Relaxed structures: amorphous Zr51Bi49 oxide

A learned potential made each cell by melting and quenching, and DFT then relaxed it at 0 K.

A cell of the glass, with its volume free (Bi18O65Zr19), relaxed in r2SCAN+rVV10:
102
Lattice="11.6031 0 0 0 11.6031 0 0 0 11.6031" pbc="T T T"
O 1.983 10.717 0.324
O 10.83 11.133 0.333
Bi 3.111 6.351 0.411
O 5.771 7.255 0.419
Bi 7.04 5.416 0.542
O 1.254 7.496 0.477
Zr 11.288 1.482 0.57
O 9.316 6.533 0.612
Zr 0.484 9.354 0.687
O 8.263 8.994 0.916
O 4.02 0.644 0.986
Bi 0.16 5.273 0.978
O 6.765 2.624 1.296
O 9.191 1.309 1.537
Zr 9.111 10.75 1.48
O 6.711 11.132 1.507
Bi 4.434 2.68 1.815
O 11.392 3.197 1.847
O 2.135 5.195 1.975
Zr 2.532 11.521 2.25
O 0.546 0.68 2.326
O 10.693 9.311 2.264
O 7.06 6.404 2.641
O 3.963 7.086 2.627
Bi 9.339 7.555 2.577
Bi 5.773 8.119 2.565
O 1.638 9.672 2.586
O 11.182 6.403 2.715
O 2.603 1.918 3.032
Bi 8.679 2.974 3.002
Zr 6.352 0.158 3.406
O 4.138 10.884 3.417
O 8.498 10.794 3.472
O 5.23 1.808 3.618
Zr 0.647 2.353 3.611
O 6.684 4.127 3.999
Bi 3.003 5.845 4.112
O 10.269 1.971 4.185
Zr 0.641 9.133 4.21
O 7.676 1.563 4.252
O 9.331 5.392 4.312
O 0.875 4.27 4.498
O 1.382 7.174 4.539
Zr 7.436 5.849 4.797
Zr 11.291 5.876 4.753
O 6.197 7.588 4.768
O 10.56 7.996 4.86
O 11.286 10.694 5.149
Bi 9.363 0.201 5.2
O 6.08 10.844 5.168
O 2.217 9.768 5.441
O 1.017 1.471 5.479
Zr 4.033 10.856 5.463
Bi 6.07 2.945 5.62
O 4.511 4.416 5.937
O 3.829 1.013 6.226
O 3.541 6.833 6.293
O 8.259 7.071 6.388
Bi 2.562 2.727 6.459
O 7.388 4.638 6.507
Bi 6.658 8.876 6.506
O 11.195 6.281 6.801
Zr 10.036 8.132 6.859
O 8.858 9.849 6.997
Bi 0.855 11.5 6.971
O 4.458 9.578 7.061
Bi 2.768 8.357 7.467
Zr 4.13 5.421 7.739
O 10.61 0.561 7.855
O 11.405 9.314 7.867
O 6.18 7.378 8.027
O 2.081 4.971 8.085
O 1.861 1.704 8.22
Zr 7.726 5.913 8.157
O 3.93 3.394 8.481
O 5.893 4.897 8.678
O 9.296 7.577 8.738
Bi 9.677 2.863 8.769
O 9.466 4.988 8.786
Bi 0.068 5.779 8.853
Bi 9.842 10.438 8.92
O 0.046 3.641 9.05
O 3.816 7.124 9.12
Zr 2.08 3.294 9.625
Zr 5.439 3.273 9.926
O 7.517 3.163 9.996
Zr 5.597 7.847 9.994
O 7.253 9.185 10.006
O 7.372 6.492 10.218
O 6.03 1.006 10.485
Bi 3.118 0.407 10.579
O 4.759 9.602 10.642
O 9.87 2.302 10.827
O 3.675 2.523 10.815
Zr 8.886 7.935 10.773
O 10.705 8.782 10.834
O 1.265 1.694 10.938
O 1.837 4.901 10.864
Zr 6.372 10.711 11.149
O 8.344 11.412 11.099
O 5.134 4.584 11.393
Zr 7.88 1.774 11.452

A cell of the glass, with its volume free (Bi18O65Zr19), relaxed in r2SCAN+rVV10:
102
Lattice="11.5958 0 0 0 11.5958 0 0 0 11.5958" pbc="T T T"
O 5.513 4.548 0.058
O 2.885 3.719 0.184
O 6.983 10.133 0.223
Zr 7.602 4.707 0.303
O 1.649 7.028 0.425
O 3.539 0.915 0.452
Zr 4.607 2.862 0.964
O 9.445 4.212 0.96
O 0.556 4.792 1.233
Zr 7.843 1.217 1.255
O 4.769 9.677 1.348
Zr 2.53 5.42 1.432
Zr 11.164 2.995 1.572
O 7.025 3.021 1.762
Bi 2.839 8.894 1.761
O 6.079 0.282 1.929
O 0.977 1.551 1.943
O 6.538 7.95 1.9
O 3.815 7.067 2.039
O 9.445 1.957 2.271
O 4.295 4.617 2.311
O 7.389 5.442 2.324
O 8.484 11.08 2.309
Zr 6.701 9.911 2.559
O 4.241 2.202 2.883
Zr 5.621 6.287 2.879
Zr 8.597 3.899 3.183
O 10.771 3.768 3.415
O 2.056 5.249 3.418
Bi 1.913 0.725 3.746
O 2.705 9.093 3.828
Bi 11.553 5.772 3.95
O 5.237 10.567 3.98
O 11.432 0.086 4.066
Bi 5.766 1.256 4.065
Zr 9.51 11.147 4.085
O 7.772 9.602 4.249
Zr 3.554 3.922 4.25
O 1.878 2.723 4.402
O 5.574 4.915 4.447
O 7.683 2.74 4.52
O 9.144 5.353 4.604
O 5.458 7.519 4.576
O 10.059 9.442 5.141
Bi 4.332 9.194 5.271
O 4.46 2.384 5.385
Bi 0.591 9.331 5.358
O 8.61 0.441 5.571
O 0.636 7.249 5.657
O 0.172 4.745 5.825
O 3.377 4.97 6.042
O 1.894 0.546 6.127
Bi 0.275 2.442 6.14
Zr 8.166 9.067 6.176
Bi 5.838 5.88 6.298
Zr 7.983 2.174 6.506
O 7.732 7.157 6.502
Bi 9.342 5.263 6.672
O 7.379 4.353 6.831
O 6.416 9.817 6.85
O 9.738 3.106 6.952
Bi 1.68 5.643 7.145
O 6.175 1.81 7.432
O 0.588 9.814 7.426
Bi 4.027 2.018 7.458
O 1.493 3.458 7.764
O 3.818 11.324 7.826
O 11.553 1.031 7.901
O 9.339 9.111 7.929
O 3.966 8.365 8.013
Zr 1.685 11.522 8.049
O 8.372 1.22 8.402
Zr 5.188 9.946 8.454
Zr 11.173 9.395 9.187
Bi 8.449 7.394 9.269
Bi 10.225 1.833 9.397
O 4.864 3.03 9.369
O 2.951 5.211 9.415
Zr 6.724 2.018 9.543
O 0.276 7.569 9.524
O 6.723 8.625 9.482
O 2.141 1.411 9.567
O 6.001 11.545 9.639
Bi 5.064 5.209 9.67
Bi 2.766 8.068 9.82
O 1.49 10.159 9.752
Zr 1.772 3.528 9.901
O 0.212 4.756 9.9
Bi 8.322 10.664 9.971
O 10.525 11.264 9.995
O 7.669 3.718 10.103
O 9.555 8.722 10.516
O 4.408 9.656 10.455
O 4.491 7.025 10.918
O 8.447 1.097 10.966
O 7.388 6.63 11.137
O 0.315 2.374 11.174
Bi 11.324 6.271 11.272
Bi 1.444 0.528 11.51
O 5.971 1.688 11.484
Zr 5.989 8.233 11.486
Zr 5.133 11.328 11.582

A cell of the glass, with its volume free (Bi18O65Zr19), relaxed in r2SCAN+rVV10:
102
Lattice="11.8 0 0 0 11.8 0 0 0 11.8" pbc="T T T"
Bi 0.429 5.647 0.164
O 7.357 10.65 0.389
Bi 4.487 6.151 0.741
O 4.753 8.225 0.773
O 1.291 10.579 0.798
O 1.281 1.277 0.933
Zr 3.365 9.7 1.025
O 9.824 6.14 1.069
O 0.299 7.452 1.318
O 2.205 5.559 1.444
Zr 8.962 10.43 1.497
O 10.135 0.321 1.586
Bi 9.351 4.141 1.581
O 10.929 9.551 2.009
O 8.469 8.504 2.147
Bi 1.956 2.926 2.181
Zr 0.235 11.661 2.188
O 3.977 2.28 2.549
Zr 10.315 7.61 2.483
O 2.463 8.519 2.544
O 11.108 4.049 2.683
O 3.762 10.833 2.799
O 8.073 4.805 3.071
O 6.656 1.923 3.24
Zr 1.924 6.684 3.163
O 3.974 6.222 3.344
O 8.071 11.055 3.283
O 0.657 1.586 3.351
Bi 6.071 3.941 3.483
Bi 8.84 1.216 3.681
Bi 4.705 0.742 3.774
O 11.661 6.491 3.752
O 1.16 10.736 3.778
O 1.809 4.491 4.271
Bi 7.442 8.956 4.257
Zr 2.838 9.578 4.341
O 9.499 7.841 4.437
O 6.647 6.739 4.57
O 10.498 11.767 4.588
Zr 11.548 4.401 4.708
O 4.785 8.986 4.784
O 2.961 1.545 4.999
O 2.241 7.689 4.994
O 9.737 3.588 5.224
Bi 0.869 0.551 5.258
Bi 4.543 6.831 5.261
O 7.016 3.813 5.403
Bi 8.219 5.653 5.53
O 4.43 4.271 5.671
O 8.369 0.994 5.828
Zr 2.65 3.31 5.799
Bi 11.287 7.894 5.753
O 0.534 2.917 5.996
O 8.312 9.741 6.171
O 2.512 10.471 6.183
O 11.465 5.754 6.284
Zr 9.665 11.246 6.425
O 11.44 10.248 6.731
Zr 9.177 2.641 6.922
Zr 5.783 3.736 7.187
O 4.897 1.951 7.358
O 7.064 5.413 7.433
O 9.923 7.702 7.418
O 6.548 8.045 7.474
Bi 4.447 9.306 7.528
O 10.44 1.138 7.56
Bi 6.426 0.594 7.845
O 2.318 3.322 7.79
O 7.46 2.664 7.915
Zr 1.203 10.644 7.9
O 1.496 0.76 8.021
O 10.453 3.732 8.061
Zr 8.323 8.723 8.137
Zr 0.341 2.497 8.355
O 1.77 6.162 8.406
O 9.143 10.617 8.442
Bi 11.331 5.777 8.52
O 2.451 9.237 8.549
O 4.822 4.802 8.688
O 4.988 10.877 8.803
Zr 6.144 6.507 8.907
O 4.418 7.631 8.981
Zr 2.845 4.343 9.45
O 8.217 7.042 9.446
O 0.707 4.16 9.661
Zr 2.457 7.564 9.692
O 0.196 10.402 9.801
O 6.777 0.746 9.927
O 6.965 9.232 9.917
O 0.06 1.485 10.105
Bi 10.185 11.562 10.107
O 0.338 7.284 10.492
O 2.905 2.846 10.737
Zr 6.009 10.928 10.717
Bi 2.07 0.864 10.8
O 3.134 5.93 10.811
O 6.162 6.317 10.998
Bi 7.693 7.841 11.394
O 2.267 8.702 11.364
O 9.971 9.705 11.401
Zr 0.192 9.087 11.742
O 4.261 11.097 11.693
